Relaxed structures from a DFT study of interstitial O in Si3N4 (P63/m)

They can include metastable forms and reference structures, such as a clean host or a free molecule. Learned potentials proposed many of the starting structures, and made any amorphous part.

A periodic cell (N96OSi72, charge +1, net moment 1 μB), relaxed in HSE06:
169
Lattice="0 -13.1593 0 11.3963 -6.5797 0 -3.7988 6.5797 11.6104" pbc="T T T"
N 8.615 -15.337 0.721
Si 5.392 -14.678 0.724
Si 10.019 -14.329 0.704
N 5.215 -12.95 0.731
N 1.366 -11.194 0.724
N 8.977 -11.18 0.738
Si -0.217 -10.495 0.718
Si 7.39 -10.467 0.731
N -0.007 -8.786 0.694
N 4.806 -8.788 0.727
N 7.578 -8.739 0.736
Si 1.575 -8.107 0.708
Si 9.185 -8.085 0.722
Si 6.155 -7.703 0.714
N 1.416 -6.383 0.718
N 8.983 -6.368 0.732
N 5.18 -4.475 0.672
Si 3.568 -3.867 0.705
N 1.042 -2.193 0.714
N 3.791 -2.162 0.728
Si 2.415 -1.137 0.721
N 5.853 -6.649 2.077
Si 5.96 -4.942 2.132
N 10.372 -17.568 2.175
Si 7.816 -15.827 2.175
N 6.229 -15.13 2.178
N 2.371 -13.363 2.179
N 10.018 -13.396 2.158
Si 5.168 -12.012 2.178
Si 9.845 -11.686 2.155
Si 2.192 -11.647 2.176
N 3.789 -10.982 2.181
N 6.594 -10.99 2.198
Si 3.953 -9.276 2.154
N 2.386 -8.573 2.16
N 10.091 -8.525 2.156
Si 1.407 -5.446 2.172
Si 8.974 -5.423 2.179
N 0.022 -4.409 2.176
N 2.791 -4.401 2.168
N 7.593 -4.389 2.184
Si 0.263 -2.707 2.162
O 7.171 -8.21 3.144
N 8.617 -15.328 3.627
Si 5.396 -14.684 3.63
Si 10.025 -14.324 3.626
N 5.212 -12.957 3.629
N 9.024 -11.344 3.636
N 1.363 -11.199 3.628
Si -0.217 -10.493 3.628
N -0.005 -8.786 3.624
N 4.664 -8.723 3.637
Si 1.58 -8.118 3.628
Si 5.762 -7.456 3.57
N 1.441 -6.392 3.626
N 9.054 -6.384 3.643
N 5.173 -4.54 3.629
Si 3.573 -3.882 3.627
N 1.047 -2.203 3.627
N 3.8 -2.177 3.629
Si 2.424 -1.146 3.627
Si 7.443 -10.753 3.658
N 7.967 -9.033 3.738
Si 9.472 -8.041 3.668
Si 5.15 -12.031 5.091
Si 2.19 -11.652 5.079
N 3.786 -10.982 5.079
N 6.582 -11.041 5.092
Si 3.949 -9.274 5.105
N 2.382 -8.573 5.098
N -1.373 -6.819 5.095
N 6.051 -6.726 5.075
Si 1.41 -5.453 5.083
Si 8.983 -5.418 5.092
Si -1.538 -5.11 5.106
Si 5.995 -4.983 5.088
N 0.032 -4.412 5.085
N 2.789 -4.405 5.082
N 7.605 -4.384 5.075
Si 0.3 -2.713 5.109
Si 7.818 -2.664 5.081
N 6.233 -1.967 5.082
N -1.235 -1.927 5.14
N 2.382 -0.211 5.083
N -1.019 2.175 5.084
N 7.602 -8.759 6.417
N 8.614 -15.336 6.536
N 5.195 -12.965 6.54
N 1.367 -11.198 6.528
N 8.988 -11.185 6.521
Si -0.214 -10.494 6.537
Si 7.398 -10.493 6.525
N 4.81 -8.769 6.521
Si 9.213 -8.089 6.535
Si -1.376 -7.751 6.548
Si 6.19 -7.726 6.501
N 1.421 -6.384 6.54
N 8.989 -6.375 6.532
N 5.176 -4.563 6.545
Si 3.581 -3.892 6.542
N 3.81 -2.186 6.532
Si 5.398 -1.526 6.538
Si 2.44 -1.148 6.542
N -0.006 -8.786 6.557
Si 1.574 -8.108 6.55
N 1.078 -2.212 6.56
Si 5.176 -12.006 7.983
N 3.8 -10.966 7.977
N 6.582 -10.979 7.969
Si 4.008 -9.254 7.987
N 2.426 -8.552 7.99
N -1.411 -6.784 7.985
N 6.183 -6.784 7.956
Si 1.383 -5.429 7.988
Si -1.587 -5.061 7.988
Si 6.003 -5.053 7.984
N 0.002 -4.391 7.984
N 2.781 -4.406 7.99
N 7.594 -4.388 7.985
Si 0.225 -2.681 7.991
Si 7.808 -2.674 7.987
N -1.366 -1.971 7.98
N 6.229 -1.966 7.99
N 2.392 -0.199 7.986
Si -2.427 1.153 7.988
Si 2.207 1.523 7.977
N -1.026 2.168 7.982
Si 7.383 -10.486 9.428
N -0.002 -8.768 9.44
N 4.821 -8.752 9.429
N 7.596 -8.77 9.394
Si 1.59 -8.096 9.439
Si -1.382 -7.731 9.437
Si 6.216 -7.728 9.416
N 1.411 -6.373 9.439
N -2.429 -4.605 9.43
N 5.167 -4.61 9.436
Si 3.584 -3.901 9.44
N 1.02 -2.175 9.44
N 3.796 -2.186 9.443
Si -2.207 -1.521 9.428
Si 5.389 -1.516 9.436
Si 2.415 -1.144 9.436
N -2.397 0.201 9.433
N 5.206 0.208 9.434
N 1.368 1.984 9.415
Si -0.218 2.678 9.427
N -2.78 4.405 9.434
Si 5.17 -12.001 10.882
N 3.797 -10.96 10.876
N 6.576 -10.991 10.878
Si 4.009 -9.246 10.879
N 2.433 -8.532 10.884
N -1.421 -6.777 10.882
N 6.187 -6.785 10.873
Si 1.382 -5.425 10.888
Si -1.596 -5.058 10.882
Si 6.003 -5.06 10.883
N -0.004 -4.394 10.883
N 2.782 -4.398 10.898
N 7.593 -4.389 10.887
Si 0.205 -2.684 10.878
Si 7.81 -2.676 10.881
N -1.378 -1.979 10.876
N 6.224 -1.965 10.891
N 2.359 -0.182 10.878
Si -2.422 1.152 10.882
Si 2.199 1.551 10.866
N -1.029 2.18 10.876

A periodic cell (N96OSi72), relaxed in HSE06:
169
Lattice="0 -13.1593 0 11.3963 -6.5797 0 -3.7988 6.5797 11.6104" pbc="T T T"
N 8.635 -15.378 0.712
Si 5.39 -14.682 0.729
Si 10.03 -14.381 0.654
N 5.215 -12.956 0.727
N 1.382 -11.199 0.731
N 9.01 -11.038 0.67
Si -0.203 -10.511 0.728
Si 7.382 -10.454 0.71
N 0.021 -8.792 0.72
N 4.817 -8.752 0.724
N 7.586 -8.744 0.721
Si 1.606 -8.099 0.724
Si 9.187 -8.097 0.724
Si 6.208 -7.716 0.725
N 1.379 -6.381 0.729
N 9 -6.371 0.724
N 5.164 -4.605 0.724
Si 3.577 -3.909 0.728
N 1.016 -2.192 0.734
N 3.796 -2.195 0.727
Si 2.412 -1.162 0.731
N 10.384 -17.577 2.178
Si 7.813 -15.83 2.177
N 6.223 -15.145 2.177
N 9.958 -13.459 2.177
N 2.389 -13.371 2.179
O 8.547 -13.009 2.178
Si 5.203 -12.005 2.177
Si 2.223 -11.649 2.179
Si 9.661 -11.615 2.178
N 3.812 -10.972 2.177
N 6.597 -10.967 2.177
Si 4.018 -9.258 2.176
N 2.434 -8.549 2.177
N 10.024 -8.529 2.177
N 6.171 -6.77 2.175
Si 1.34 -5.419 2.177
Si 8.972 -5.429 2.177
Si 6.003 -5.048 2.175
N -0.066 -4.419 2.178
N 2.756 -4.409 2.176
N 7.596 -4.385 2.176
Si 0.188 -2.703 2.178
N 8.635 -15.378 3.642
Si 5.39 -14.682 3.626
N 5.215 -12.956 3.627
N 1.382 -11.199 3.627
Si -0.203 -10.512 3.629
Si 7.382 -10.454 3.644
N 0.021 -8.792 3.635
N 4.817 -8.752 3.628
N 7.586 -8.744 3.631
Si 1.605 -8.099 3.63
Si 9.187 -8.097 3.631
Si 6.208 -7.716 3.625
N 1.379 -6.381 3.626
N 9.001 -6.371 3.629
N 5.164 -4.605 3.625
Si 3.577 -3.909 3.624
N 1.016 -2.192 3.623
N 3.796 -2.195 3.627
Si 2.412 -1.162 3.627
Si 10.03 -14.381 3.701
N 9.01 -11.038 3.686
Si 5.181 -12.008 5.078
Si 2.211 -11.645 5.081
N 3.8 -10.969 5.079
N 6.574 -10.978 5.085
Si 4.015 -9.255 5.08
N 2.433 -8.545 5.083
N -1.419 -6.775 5.084
N 6.176 -6.778 5.079
Si 1.376 -5.429 5.082
Si 8.972 -5.429 5.08
Si 5.998 -5.056 5.077
Si -1.585 -5.032 5.089
N 0.01 -4.384 5.099
N 2.78 -4.415 5.077
N 7.592 -4.392 5.085
Si 0.212 -2.669 5.082
Si 7.803 -2.682 5.089
N 6.226 -1.97 5.079
N -1.363 -1.948 5.085
N 2.386 -0.21 5.078
N -1.016 2.166 5.081
N 8.616 -15.332 6.534
N 5.207 -12.955 6.53
N 1.373 -11.188 6.529
N 8.971 -11.188 6.545
Si -0.213 -10.488 6.531
Si 7.386 -10.485 6.536
N -0.005 -8.77 6.528
N 4.82 -8.754 6.53
N 7.599 -8.77 6.531
Si 1.59 -8.1 6.532
Si 9.191 -8.095 6.532
Si -1.384 -7.726 6.544
Si 6.219 -7.731 6.525
N 1.405 -6.378 6.533
N 8.999 -6.373 6.534
N 5.168 -4.605 6.527
Si 3.583 -3.907 6.528
N 1.021 -2.173 6.533
N 3.798 -2.193 6.529
Si 5.389 -1.52 6.53
Si 2.42 -1.153 6.532
Si 5.176 -12.005 7.98
N 3.798 -10.965 7.978
N 6.578 -10.984 7.986
Si 4.01 -9.252 7.978
N 2.425 -8.55 7.982
N -1.408 -6.78 7.992
N 6.188 -6.78 7.974
Si 1.378 -5.428 7.984
Si -1.591 -5.056 7.992
Si 6.005 -5.055 7.974
N 0 -4.386 7.989
N 2.778 -4.406 7.979
N 7.596 -4.384 7.98
Si 0.214 -2.673 7.983
Si 7.809 -2.671 7.986
N -1.372 -1.969 7.983
N 6.226 -1.966 7.981
N 2.391 -0.202 7.981
Si -2.424 1.154 7.982
Si 2.207 1.522 7.981
N -1.021 2.173 7.982
Si 7.384 -10.487 9.436
N -0.001 -8.774 9.435
N 4.816 -8.752 9.43
N 7.593 -8.769 9.438
Si 1.59 -8.101 9.435
Si -1.379 -7.734 9.44
Si 6.213 -7.725 9.42
N 1.409 -6.377 9.435
N -2.426 -4.607 9.442
N 5.171 -4.608 9.422
Si 3.587 -3.905 9.428
N 1.022 -2.174 9.432
N 3.8 -2.19 9.432
Si -2.208 -1.52 9.432
Si 5.391 -1.515 9.432
Si 2.42 -1.15 9.433
N -2.394 0.202 9.432
N 5.201 0.207 9.43
N 1.37 1.973 9.429
Si -0.215 2.671 9.434
N -2.778 4.407 9.434
Si 5.174 -12.009 10.884
N 3.792 -10.971 10.876
N 6.581 -10.993 10.886
Si 4.004 -9.262 10.876
N 2.426 -8.551 10.886
N -1.412 -6.789 10.891
N 6.178 -6.775 10.881
Si 1.382 -5.429 10.887
Si -1.587 -5.065 10.889
Si 6.012 -5.032 10.877
N 0.001 -4.389 10.887
N 2.775 -4.399 10.879
N 7.607 -4.384 10.868
Si 0.217 -2.675 10.883
Si 7.809 -2.669 10.886
N -1.366 -1.965 10.882
N 6.234 -1.947 10.88
N 2.377 -0.198 10.88
Si -2.423 1.151 10.883
Si 2.2 1.523 10.882
N -1.018 2.164 10.885

A periodic cell (N96OSi72, charge -2), relaxed in HSE06:
169
Lattice="0 -13.1593 0 11.3963 -6.5797 0 -3.7988 6.5797 11.6104" pbc="T T T"
N 8.625 -15.315 0.703
Si 5.396 -14.687 0.723
Si 10.03 -14.309 0.704
N 5.205 -12.965 0.719
N 1.378 -11.215 0.73
N 8.956 -11.191 0.725
Si -0.2 -10.497 0.722
N -0.001 -8.785 0.701
N 4.805 -8.764 0.744
N 7.58 -8.758 0.724
Si 1.581 -8.104 0.718
Si 9.18 -8.104 0.744
N 1.374 -6.388 0.711
N 9.004 -6.375 0.724
N 5.2 -4.52 0.71
Si 3.58 -3.895 0.734
N 1.024 -2.18 0.723
N 3.801 -2.187 0.705
Si 2.422 -1.161 0.732
Si 7.368 -10.476 0.751
Si 6.199 -7.716 0.793
Si 6.087 -4.96 2.144
N 2.748 -4.425 2.135
N 7.682 -4.356 2.133
N 10.412 -17.572 2.175
Si 7.836 -15.8 2.168
N 6.248 -15.119 2.162
N 2.401 -13.407 2.194
N 10.003 -13.375 2.155
Si 5.188 -12.043 2.193
Si 2.21 -11.691 2.185
Si 9.789 -11.65 2.183
N 3.794 -11.007 2.179
N 6.568 -11.01 2.184
Si 3.976 -9.296 2.176
N 2.396 -8.57 2.163
N 10.041 -8.522 2.171
N 6.081 -6.689 2.165
Si 1.344 -5.432 2.167
Si 9.017 -5.438 2.185
N -0.022 -4.382 2.159
Si 0.203 -2.667 2.183
N 8.634 -15.31 3.627
Si 5.342 -14.789 3.629
Si 10.045 -14.302 3.625
N 5.184 -13.02 3.629
N 8.947 -11.282 3.628
N 1.381 -11.22 3.629
Si -0.187 -10.493 3.627
Si 7.394 -10.425 3.629
N 0.011 -8.782 3.626
N 4.724 -8.762 3.626
N 7.646 -8.818 3.63
Si 1.595 -8.078 3.627
Si 9.121 -8.129 3.629
Si 5.218 -7.108 3.627
N 1.265 -6.373 3.628
N 9.046 -6.367 3.628
O 3.868 -6.216 3.629
Si 3.664 -4.353 3.629
N 5.417 -4.368 3.628
N 3.793 -2.347 3.629
N 1.008 -2.189 3.632
Si 2.474 -1.265 3.634
Si 5.188 -12.043 5.066
Si 2.21 -11.692 5.073
N 3.794 -11.007 5.077
N 6.568 -11.011 5.074
Si 3.976 -9.297 5.076
N 2.397 -8.57 5.09
N -1.394 -6.795 5.094
N 6.082 -6.689 5.089
Si 1.344 -5.432 5.089
Si 9.016 -5.438 5.07
Si -1.607 -5.07 5.073
Si 6.087 -4.96 5.111
N -0.022 -4.381 5.102
N 2.748 -4.425 5.122
N 7.681 -4.356 5.121
Si 0.203 -2.666 5.082
Si 7.835 -2.641 5.085
N 6.248 -1.96 5.096
N -1.355 -1.942 5.089
N 2.4 -0.249 5.073
N -0.984 2.167 5.08
N 8.624 -15.315 6.549
N 5.205 -12.965 6.54
N 1.379 -11.216 6.528
N 8.956 -11.191 6.532
Si -0.198 -10.498 6.532
Si 7.368 -10.477 6.506
N 4.807 -8.764 6.508
N 7.58 -8.759 6.536
Si 1.581 -8.103 6.535
Si 9.18 -8.105 6.515
Si -1.367 -7.731 6.542
Si 6.2 -7.716 6.46
N 1.374 -6.388 6.545
N 9.004 -6.376 6.53
N 5.199 -4.52 6.545
Si 3.579 -3.894 6.525
N 1.023 -2.18 6.544
Si 5.395 -1.528 6.535
Si 2.422 -1.161 6.539
N -0.001 -8.786 6.55
N 3.801 -2.187 6.554
N 6.172 -6.777 7.95
Si 5.18 -12.008 7.978
N 3.8 -10.966 7.979
N 6.576 -10.983 7.978
Si 4.015 -9.251 7.967
N 2.428 -8.549 7.982
N -1.403 -6.778 7.992
Si 1.376 -5.426 7.985
Si -1.597 -5.053 7.978
Si 6.001 -5.049 7.98
N -0.003 -4.384 7.993
N 2.783 -4.412 7.987
N 7.599 -4.384 7.995
Si 0.209 -2.669 7.986
Si 7.811 -2.669 7.99
N -1.378 -1.971 7.98
N 6.232 -1.961 7.996
N 2.39 -0.208 7.996
Si -2.423 1.151 7.976
Si 2.214 1.512 7.982
N -1.015 2.166 7.981
Si 7.381 -10.484 9.427
N 0.002 -8.774 9.431
N 7.594 -8.769 9.427
N 4.822 -8.75 9.418
Si 1.593 -8.097 9.432
Si -1.376 -7.732 9.439
Si 6.218 -7.721 9.403
N 1.406 -6.374 9.437
N -2.429 -4.609 9.436
N 5.168 -4.607 9.436
Si 3.582 -3.905 9.44
N 1.016 -2.169 9.442
N 3.796 -2.19 9.442
Si -2.21 -1.521 9.427
Si 5.387 -1.519 9.442
N -2.394 0.204 9.428
N 5.203 0.206 9.435
N 1.375 1.97 9.428
Si -0.211 2.669 9.434
N -2.777 4.408 9.441
Si 2.418 -1.147 9.458
Si 5.176 -12.007 10.888
N 3.802 -10.962 10.868
N 6.582 -10.991 10.882
Si 4.016 -9.248 10.872
N 2.436 -8.54 10.874
N -1.408 -6.785 10.888
N 6.193 -6.778 10.863
Si 1.381 -5.427 10.893
Si -1.587 -5.064 10.885
Si 6 -5.054 10.889
N 0 -4.386 10.886
N 2.776 -4.401 10.891
N 7.595 -4.384 10.881
Si 0.214 -2.67 10.895
Si 7.805 -2.67 10.893
N -1.374 -1.971 10.879
N 6.22 -1.969 10.891
N 2.373 -0.199 10.913
Si -2.425 1.152 10.882
Si 2.206 1.528 10.887
N -1.014 2.163 10.882

A periodic cell (N96OSi72, charge +1, net moment 1 μB), relaxed in DD-r2SCAN (24.8% exact exchange):
169
Lattice="0 -13.1054 0 11.3496 -6.5527 0 -3.7832 6.5527 11.5686" pbc="T T T"
N 8.578 -15.275 0.719
Si 5.369 -14.614 0.722
Si 9.977 -14.272 0.703
N 5.192 -12.894 0.729
N 1.363 -11.15 0.722
N 8.942 -11.136 0.737
Si -0.214 -10.453 0.717
Si 7.363 -10.424 0.729
N -0.007 -8.75 0.693
N 4.784 -8.752 0.726
N 7.548 -8.703 0.734
Si 1.568 -8.072 0.707
Si 9.145 -8.05 0.721
Si 6.129 -7.674 0.713
N 1.41 -6.355 0.717
N 8.946 -6.34 0.731
N 5.161 -4.46 0.671
Si 3.557 -3.852 0.703
N 1.035 -2.184 0.712
N 3.776 -2.153 0.726
Si 2.403 -1.135 0.719
Si 9.807 -11.641 2.148
Si 3.936 -9.237 2.148
N 5.834 -6.625 2.073
Si 5.937 -4.925 2.126
N 10.33 -17.495 2.168
Si 7.781 -15.76 2.168
N 6.201 -15.064 2.171
N 2.362 -13.31 2.172
N 9.978 -13.343 2.151
Si 5.147 -11.961 2.17
Si 2.183 -11.601 2.169
N 3.773 -10.936 2.174
N 6.568 -10.944 2.19
N 2.374 -8.537 2.153
N 10.047 -8.489 2.15
Si 1.404 -5.421 2.166
Si 8.936 -5.398 2.172
N 0.022 -4.391 2.169
N 2.782 -4.382 2.161
N 7.561 -4.369 2.176
Si 0.259 -2.695 2.155
O 7.138 -8.185 3.138
N 8.58 -15.266 3.615
Si 5.372 -14.62 3.617
Si 9.982 -14.267 3.613
N 5.189 -12.901 3.617
N 8.989 -11.3 3.623
N 1.359 -11.155 3.616
Si 7.414 -10.717 3.645
Si -0.214 -10.451 3.616
N -0.005 -8.75 3.612
N 4.644 -8.688 3.625
Si 1.573 -8.082 3.616
Si 5.743 -7.43 3.56
N 1.435 -6.363 3.614
N 9.011 -6.355 3.632
N 5.155 -4.52 3.617
Si 3.562 -3.866 3.615
N 1.041 -2.195 3.615
N 3.784 -2.167 3.617
Si 2.412 -1.143 3.615
N 7.939 -9.002 3.724
Si 9.435 -8.002 3.656
Si 5.13 -11.979 5.074
Si 2.181 -11.606 5.062
N 6.557 -10.994 5.075
N 3.769 -10.937 5.062
Si 3.931 -9.235 5.088
N 2.37 -8.537 5.081
N -1.367 -6.793 5.078
N 6.027 -6.699 5.057
Si 1.406 -5.428 5.066
Si 8.945 -5.393 5.076
Si -1.53 -5.091 5.088
Si 5.971 -4.965 5.071
N 0.032 -4.393 5.068
N 2.78 -4.386 5.065
N 7.573 -4.364 5.058
Si 0.296 -2.701 5.092
Si 7.783 -2.651 5.064
N 6.205 -1.956 5.065
N -1.232 -1.916 5.122
N 2.372 -0.212 5.066
N -1.014 2.167 5.066
N 7.571 -8.723 6.394
N 8.577 -15.274 6.514
N 5.173 -12.908 6.517
N 1.363 -11.153 6.506
N 8.953 -11.14 6.498
Si -0.21 -10.452 6.515
Si 7.37 -10.449 6.502
N -0.006 -8.75 6.534
N 4.789 -8.734 6.499
Si 1.567 -8.072 6.527
Si 9.174 -8.052 6.513
Si -1.372 -7.721 6.525
Si 6.163 -7.695 6.478
N 1.415 -6.355 6.517
N 8.952 -6.345 6.51
N 5.157 -4.545 6.522
Si 3.569 -3.876 6.519
N 1.071 -2.203 6.537
N 3.794 -2.177 6.509
Si 5.375 -1.516 6.515
Si 2.427 -1.145 6.52
N 3.784 -10.92 7.949
N 6.557 -10.932 7.941
N 6.158 -6.758 7.928
Si 2.199 1.514 7.95
Si 5.157 -11.954 7.955
Si 3.988 -9.215 7.959
N 2.414 -8.516 7.962
N -1.405 -6.758 7.957
Si 1.38 -5.404 7.96
Si -1.58 -5.043 7.96
Si 5.979 -5.035 7.956
N 0.002 -4.373 7.956
N 2.772 -4.385 7.961
N 7.563 -4.369 7.958
Si 0.221 -2.669 7.963
Si 7.773 -2.662 7.96
N -1.363 -1.961 7.952
N 6.201 -1.956 7.962
N 2.382 -0.2 7.958
Si -2.415 1.152 7.961
N -1.02 2.161 7.954
Si 7.356 -10.443 9.395
N -0.002 -8.731 9.406
N 4.799 -8.717 9.395
N 7.565 -8.734 9.362
Si 1.583 -8.06 9.405
Si -1.378 -7.701 9.404
Si 6.189 -7.698 9.383
N 1.405 -6.344 9.405
N -2.417 -4.587 9.397
N 5.148 -4.592 9.403
Si 3.572 -3.885 9.407
N 1.014 -2.167 9.407
N 3.78 -2.176 9.409
Si -2.199 -1.511 9.395
Si 5.366 -1.506 9.403
Si 2.403 -1.142 9.402
N -2.387 0.203 9.4
N 5.184 0.21 9.401
N 1.365 1.975 9.382
Si -0.214 2.667 9.394
N -2.771 4.386 9.401
Si 5.15 -11.95 10.843
N 3.782 -10.914 10.837
N 6.551 -10.944 10.839
Si 3.99 -9.207 10.841
N 2.421 -8.496 10.846
N -1.415 -6.752 10.844
N 6.162 -6.759 10.835
Si 1.378 -5.4 10.849
Si -1.589 -5.039 10.843
Si 5.98 -5.042 10.845
N -0.004 -4.375 10.845
N 7.562 -4.37 10.849
Si 0.201 -2.672 10.84
Si 7.775 -2.664 10.843
N -1.375 -1.969 10.838
N 2.349 -0.184 10.84
Si -2.41 1.15 10.844
Si 2.191 1.542 10.828
N -1.022 2.173 10.838
N 2.772 -4.378 10.86
N 6.197 -1.955 10.853

A periodic cell (N96OSi72), relaxed in DD-r2SCAN (24.8% exact exchange):
169
Lattice="0 -13.1054 0 11.3496 -6.5527 0 -3.7832 6.5527 11.5686" pbc="T T T"
N 8.599 -15.316 0.71
Si 5.369 -14.619 0.727
Si 9.987 -14.323 0.652
N 5.195 -12.901 0.725
N 1.38 -11.153 0.729
N 8.976 -10.998 0.669
Si -0.198 -10.468 0.726
Si 7.357 -10.412 0.708
N 0.021 -8.755 0.718
N 4.796 -8.718 0.722
N 7.556 -8.709 0.719
Si 1.599 -8.064 0.722
Si 9.15 -8.061 0.721
Si 6.182 -7.687 0.723
N 1.375 -6.352 0.726
N 8.965 -6.342 0.722
N 5.147 -4.588 0.722
Si 3.567 -3.894 0.726
N 1.011 -2.184 0.731
N 3.782 -2.187 0.725
Si 2.402 -1.16 0.729
N 10.345 -17.503 2.171
Si 7.78 -15.765 2.17
N 6.196 -15.082 2.17
N 9.919 -13.405 2.17
N 2.38 -13.318 2.172
O 8.506 -12.957 2.17
Si 5.185 -11.954 2.17
Si 2.216 -11.604 2.172
Si 9.623 -11.572 2.17
N 3.798 -10.927 2.17
N 6.574 -10.921 2.17
Si 4 -9.219 2.169
N 2.422 -8.513 2.17
N 9.981 -8.494 2.17
N 6.148 -6.746 2.168
Si 1.337 -5.395 2.17
Si 8.938 -5.404 2.17
Si 5.981 -5.03 2.167
N -0.064 -4.401 2.171
N 2.748 -4.39 2.169
N 7.566 -4.367 2.169
Si 0.186 -2.691 2.171
N 8.599 -15.316 3.629
Si 5.369 -14.619 3.613
N 5.195 -12.901 3.614
N 1.38 -11.154 3.615
Si -0.198 -10.469 3.616
Si 7.357 -10.412 3.631
N 0.021 -8.756 3.622
N 4.796 -8.718 3.615
N 7.556 -8.709 3.619
Si 1.598 -8.064 3.617
Si 9.15 -8.061 3.618
Si 6.182 -7.687 3.612
N 1.375 -6.352 3.613
N 8.965 -6.343 3.617
N 5.147 -4.588 3.612
Si 3.566 -3.893 3.612
N 1.011 -2.184 3.61
N 3.782 -2.186 3.615
Si 2.402 -1.16 3.614
Si 9.987 -14.323 3.687
N 8.976 -10.999 3.672
Si 5.163 -11.957 5.06
Si 2.205 -11.6 5.063
N 3.786 -10.924 5.061
N 6.551 -10.932 5.067
Si 3.997 -9.217 5.062
N 2.421 -8.509 5.065
N -1.412 -6.75 5.066
N 6.153 -6.753 5.061
Si 1.373 -5.405 5.065
Si 8.939 -5.405 5.062
Si -1.576 -5.014 5.07
Si 5.976 -5.039 5.059
N 0.011 -4.366 5.081
N 2.772 -4.396 5.059
N 7.562 -4.374 5.068
Si 0.21 -2.658 5.064
Si 7.77 -2.671 5.07
N 6.199 -1.961 5.061
N -1.359 -1.94 5.067
N 2.378 -0.211 5.06
N -1.009 2.159 5.063
N 8.58 -15.271 6.511
N 5.187 -12.9 6.506
N 1.371 -11.143 6.506
N 8.937 -11.143 6.522
Si -0.208 -10.445 6.508
Si 7.36 -10.442 6.513
N -0.004 -8.734 6.505
N 4.799 -8.719 6.507
N 7.569 -8.734 6.508
Si 1.583 -8.064 6.509
Si 9.153 -8.059 6.509
Si -1.379 -7.696 6.521
Si 6.193 -7.701 6.502
N 1.4 -6.35 6.51
N 8.964 -6.345 6.51
N 5.15 -4.587 6.504
Si 3.573 -3.892 6.505
N 1.016 -2.166 6.51
N 3.784 -2.184 6.506
Si 5.367 -1.511 6.507
Si 2.409 -1.15 6.509
N 6.164 -6.754 7.946
Si 5.983 -5.037 7.946
Si 5.158 -11.954 7.952
N 3.783 -10.92 7.95
N 6.554 -10.938 7.957
Si 3.992 -9.214 7.95
N 2.414 -8.514 7.954
N -1.401 -6.755 7.963
Si 1.375 -5.403 7.956
Si -1.582 -5.038 7.963
N 0.002 -4.369 7.961
N 2.77 -4.387 7.951
N 7.566 -4.366 7.951
Si 0.211 -2.661 7.955
Si 7.775 -2.66 7.958
N -1.367 -1.96 7.955
N 6.199 -1.957 7.953
N 2.382 -0.204 7.953
Si -2.411 1.151 7.954
Si 2.201 1.513 7.953
N -1.014 2.166 7.954
Si 7.358 -10.444 9.403
N 0.001 -8.738 9.401
N 4.796 -8.718 9.397
N 7.563 -8.733 9.404
Si 1.584 -8.065 9.401
Si -1.374 -7.704 9.406
Si 6.187 -7.696 9.387
N 1.404 -6.349 9.402
N -2.413 -4.589 9.408
N 5.154 -4.59 9.388
Si 3.576 -3.889 9.395
N 1.017 -2.167 9.399
N 3.786 -2.181 9.399
Si -2.199 -1.511 9.399
Si 5.369 -1.506 9.399
Si 2.41 -1.148 9.399
N -2.383 0.204 9.399
N 5.181 0.209 9.397
N 1.368 1.964 9.396
Si -0.21 2.66 9.4
N -2.767 4.387 9.401
Si 5.156 -11.957 10.845
N 3.778 -10.927 10.838
N 6.557 -10.946 10.848
Si 3.987 -9.224 10.838
N 2.416 -8.515 10.847
N 6.154 -6.75 10.843
Si 1.38 -5.404 10.848
Si -1.578 -5.047 10.85
Si 5.99 -5.014 10.839
N 0.003 -4.372 10.848
N 2.768 -4.38 10.841
N 7.577 -4.366 10.829
Si 0.214 -2.664 10.844
Si 7.775 -2.658 10.847
N -1.361 -1.956 10.843
N 6.207 -1.939 10.841
N 2.369 -0.2 10.842
Si -2.41 1.148 10.844
Si 2.193 1.514 10.843
N -1.011 2.156 10.846
N -1.405 -6.764 10.852
